Relaxed surfaces of CdSiBeS4 (I-4)

Miller indices refer to the conventional cell with roughly a = 5.4 Å, c = 9.5 Å. A slab's termination, or an adsorbate's site, needn't be the most stable one. Unless it was free, the lattice is the bulk crystal's, which may come from another functional.

A (001) slab (6 Be, 6 Cd, 24 S and 6 Si atoms), relaxed in r2SCAN+rVV10 with the first 16 atoms held:
42
Lattice="7.6737 0 0 0 7.6737 0 0 0 28.6114" pbc="T T F"
Be 5.755 1.918 11.934
Be 1.918 5.755 11.934
S 3.938 1.677 12.988
S 7.573 2.16 12.988
S 0.101 5.513 12.988
S 3.736 5.997 12.988
Cd 0 0 14.306
Si 3.837 0 14.306
Si 0 3.837 14.306
Cd 3.837 3.837 14.306
S 2.16 0.101 15.623
S 1.677 3.736 15.623
S 5.997 3.938 15.623
S 5.513 7.573 15.623
Be 1.918 1.918 16.678
Be 5.755 5.755 16.678
S 0.166 1.449 8.088
S 3.689 2.394 8.085
S 4.063 5.681 8.469
S 7.451 5.834 8.469
Cd 3.602 0.37 9.444
Cd 0.227 3.472 9.452
Si 3.776 3.854 9.529
Si 0.069 7.659 9.528
Be 5.756 5.767 9.603
S 5.955 0.041 10.792
S 5.559 3.798 10.797
S 2.188 3.898 10.967
S 1.653 7.614 10.97
S 3.897 5.487 17.643
S 7.614 6.023 17.643
S 0.041 1.722 17.818
S 3.796 2.115 17.818
Be 5.756 1.918 19.005
Si 3.854 3.901 19.083
Si 7.657 7.609 19.083
Cd 0.369 4.07 19.165
Cd 3.468 7.441 19.164
S 5.831 0.225 20.141
S 5.68 3.612 20.141
S 2.393 3.994 20.527
S 1.444 7.515 20.526

A (110) slab (8 Be, 8 Cd, 32 S and 8 Si atoms), relaxed in r2SCAN+rVV10:
56
Lattice="7.6737 0 0 0 9.4876 0 0 0 29.7275" pbc="T T F"
S 2.616 8.26 7.524
S 7.139 3.443 7.589
S 5.063 1.21 8.29
S 2.224 5.17 8.76
Si 3.446 0.047 8.923
Cd 4.837 3.841 8.911
Si 0.179 4.647 9.1
Be 2.662 7.063 9.066
S 6.26 6.126 9.196
S 1.991 1.529 9.344
Cd 7.223 0.994 9.43
S 3.842 8.121 10.573
Be 5.838 7.142 10.928
S 0.084 3.471 10.952
S 7.501 8.439 11.101
Be 1.942 2.487 11.17
S 3.828 3.412 11.326
S 5.533 6.187 12.804
Si 0.011 0.026 12.933
S 1.703 1.326 12.934
Si 3.904 4.796 12.919
Cd 3.802 9.412 12.863
S 2.195 6.096 13.019
S 5.959 1.277 13.081
Cd 7.666 4.839 13.069
S 3.953 3.499 14.623
S 0.119 8.153 14.578
Be 5.712 2.385 14.873
Be 1.961 7.129 14.855
S 7.555 3.409 15.149
S 3.721 8.243 15.105
S 1.715 6.02 16.646
Cd 0.008 0.095 16.658
S 5.479 1.353 16.709
Si 3.769 0.052 16.808
Si 7.663 4.77 16.795
S 5.971 6.07 16.793
S 2.141 1.443 16.923
Cd 3.872 4.668 16.865
S 3.845 8.156 18.402
S 0.173 3.695 18.627
Be 5.732 7.23 18.558
Be 1.835 2.398 18.8
S 7.59 8.214 18.776
S 3.831 3.377 19.154
Cd 0.451 5.738 20.298
S 5.682 6.273 20.384
S 1.414 1.382 20.531
Si 7.495 9.391 20.628
Be 5.012 2.319 20.662
Si 4.228 4.791 20.804
Cd 2.837 8.585 20.817
S 5.45 0.426 20.968
S 2.611 5.954 21.438
S 0.535 8.186 22.138
S 5.057 3.516 22.204

A (001) slab (3 Be, 3 Cd, 12 S and 3 Si atoms), relaxed in r2SCAN+rVV10 with the first 7 atoms held:
21
Lattice="5.4261 0 0 0 5.4261 0 0 0 27.5569" pbc="T T F"
Be 2.713 0 11.934
S 3.827 1.456 12.988
S 1.599 3.97 12.988
Cd 0 0 14.306
Si 2.713 2.713 14.306
S 1.456 1.599 15.623
S 3.97 3.827 15.623
S 4.268 1.188 8.131
Be 0 2.713 8.069
S 1.159 4.238 8.131
Cd 2.713 2.713 9.543
Si 0 0 9.572
S 1.227 1.151 10.847
S 4.199 4.275 10.847
Be 0 2.713 16.793
S 4.302 1.258 17.723
S 1.124 4.168 17.723
Si 0 0 19.09
Cd 2.713 2.713 19.176
S 1.318 1.004 20.391
S 4.108 4.423 20.391

A (001) slab (3 Be, 3 Cd, 12 S and 3 Si atoms), relaxed in r2SCAN+rVV10 with the first 7 atoms held:
21
Lattice="5.4261 0 0 0 5.4261 0 0 0 27.5569" pbc="T T F"
Be 2.713 0 11.934
S 3.827 1.456 12.988
S 1.599 3.97 12.988
Cd 0 0 14.306
Si 2.713 2.713 14.306
S 1.456 1.599 15.623
S 3.97 3.827 15.623
S 4.232 1.22 8.13
Be 0 2.713 8.064
S 1.194 4.206 8.13
Si 0 0 9.531
Cd 2.713 2.713 9.626
S 1.215 1.134 10.849
S 4.211 4.292 10.849
Be 0 2.713 16.793
S 4.302 1.258 17.72
S 1.124 4.168 17.72
Si 0 0 19.089
Cd 2.713 2.713 19.176
S 1.32 1.004 20.387
S 4.106 4.423 20.387

A (112) slab (4 Be, 4 Cd, 16 S and 4 Si atoms), relaxed in r2SCAN+rVV10 with the first 10 atoms held:
28
Lattice="6.1012 0 0 0 7.6737 0 0 0 26.3688" pbc="T T F"
Si 3.688 0 11.08
Cd 3.688 3.837 11.08
Be 0.638 5.755 11.08
S 3.658 0.101 13.212
S 0.315 5.513 13.156
S 0.188 2.16 13.314
S 3.354 3.736 13.588
Cd 1.275 0 14.064
Be 4.326 1.918 14.064
Si 1.275 3.837 14.064
S 5.281 5.361 6.943
S 5.007 2.067 7.415
S 2.049 3.591 7.373
Si 0.08 3.826 8.056
Cd 5.634 7.411 8.123
Be 3.205 2.327 8.33
S 2.662 1.664 10.188
S 6.075 3.95 10.219
S 2.599 6.011 10.285
S 5.767 7.598 10.625
S 3.924 1.581 16.022
S 1.256 4.02 16.228
S 0.993 7.614 16.605
Be 2.024 5.876 16.73
Si 5.017 0.207 17.273
S 3.998 5.909 17.267
Cd 5.076 3.41 17.408
S 5.163 1.358 19.002

A (103) slab (4 Be, 4 Cd, 16 S and 4 Si atoms), relaxed in r2SCAN+rVV10 with the first 11 atoms held:
28
Lattice="5.4261 0 0 -2.7131 9.4207 0 0 0 24.9254" pbc="T T F"
Si 0 2.389 10.5
S -1.114 4.138 11.005
Be 0 5.927 11.183
S -1.456 7.421 11.533
Cd 2.713 0.045 11.866
S 1.114 1.966 12.271
S 1.456 5.496 12.655
Si 2.713 7.121 13.232
S 1.599 8.871 13.737
Be 0 1.239 13.915
S 3.97 2.733 14.265
S -1.361 5.532 7.174
S -1.05 8.948 7.732
Si -0.446 7.039 8.156
Be 2.504 1.015 8.825
S 1.272 2.657 8.756
Cd 2.686 4.725 9.177
S 1.091 6.749 9.535
S 4.209 0.724 9.855
Cd 0.002 4.713 14.709
S -1.559 6.712 14.96
S 1.439 0.838 15.389
Si 2.744 2.445 16.045
Be 2.439 6.135 16.384
S 1.634 4.232 16.5
Cd 4.974 0.053 17.021
S 1.418 7.303 17.485
S 3.78 2.083 17.772
